Relaxed surfaces of AlGaN2 (I-42d)

Miller indices refer to the conventional cell with roughly a = 4.4 Å, c = 8.9 Å. A slab's termination, or an adsorbate's site, needn't be the most stable one. Unless it was free, the lattice is the bulk crystal's, which may come from another functional.

A (110) slab (8 Al, 8 Ga and 16 N atoms), relaxed in r2SCAN+rVV10:
32
Lattice="5.4224 0 0 -1.8124 5.1105 0 0 0 24.9679" pbc="T T F"
N 2.764 1.918 7.044
N -0.886 4.414 6.963
Ga 2.556 0.107 7.202
Al 4.382 2.65 7.2
N 0.048 1.926 8.517
Al 1.819 2.548 8.52
Ga -1.802 5.1 8.528
N 1.81 4.424 8.607
N 2.696 1.877 10.09
Ga -0.894 2.545 10.148
N -0.868 4.493 10.174
Al 0.917 5.1 10.152
N -0.007 1.872 11.739
Ga 1.823 2.543 11.694
N 1.845 4.492 11.667
Al -1.793 5.097 11.697
N -0.913 4.427 13.228
N 2.751 1.936 13.301
Al -0.887 2.542 13.271
Ga 0.917 5.098 13.274
N 0.038 1.937 14.794
Al 1.823 2.545 14.816
Ga -1.8 5.1 14.819
N 1.79 4.432 14.878
N 2.716 1.868 16.361
Ga -0.895 2.545 16.44
Al 0.913 5.103 16.448
N -0.859 4.481 16.451
Al 5.288 0.095 17.768
Ga 1.65 2.662 17.765
N 1.858 4.474 17.924
N 0.021 1.859 18.005

A (102) slab (14 Al, 14 Ga and 28 N atoms), relaxed in r2SCAN+rVV10:
56
Lattice="4.4243 0 0 0 12.5203 0 0 0 23.4085" pbc="T T F"
N 1.165 3.167 6.961
N 1.217 6.264 7
N 1.1 12.516 7.01
N 1.147 9.354 7.05
Ga 2.029 1.566 7.192
Al 2.047 4.702 7.196
Al 2.048 7.825 7.211
Ga 2.033 10.948 7.21
Al 0.012 0 8.529
Ga 0.021 3.126 8.526
Ga 0.024 6.262 8.521
N 3.358 7.862 8.527
Al 0.017 9.394 8.527
N 3.353 1.529 8.6
N 3.308 4.693 8.562
N 3.404 10.957 8.566
N 1.121 0.043 10.095
Al 2.235 1.566 10.148
N 1.184 3.132 10.135
Al 2.237 4.696 10.148
N 1.066 9.392 10.135
N 1.128 6.221 10.173
Ga 2.231 7.828 10.152
Ga 2.229 10.959 10.153
Ga 0.031 0.005 11.706
N 3.29 1.568 11.704
Ga 0.031 3.132 11.703
N 3.346 4.736 11.666
Al 0.028 6.262 11.702
N 3.4 7.828 11.704
Al 0.028 9.395 11.706
N 3.346 10.921 11.743
N 1.128 9.436 13.236
N 1.184 0.005 13.273
Al 2.235 1.57 13.26
N 1.121 3.093 13.314
Ga 2.229 4.698 13.255
N 1.066 6.265 13.273
Ga 2.231 7.829 13.256
Al 2.237 10.961 13.261
N 3.353 1.607 14.808
N 3.404 4.7 14.843
N 3.308 10.963 14.846
Ga 0.021 0.011 14.882
Al 0.012 3.137 14.879
Al 0.017 6.263 14.882
N 3.358 7.795 14.882
Ga 0.024 9.395 14.888
Ga 2.029 1.57 16.217
Ga 2.033 4.709 16.199
Al 2.048 7.832 16.198
Al 2.047 10.955 16.212
N 1.1 3.141 16.399
N 1.147 6.303 16.358
N 1.217 9.393 16.408
N 1.165 12.49 16.448
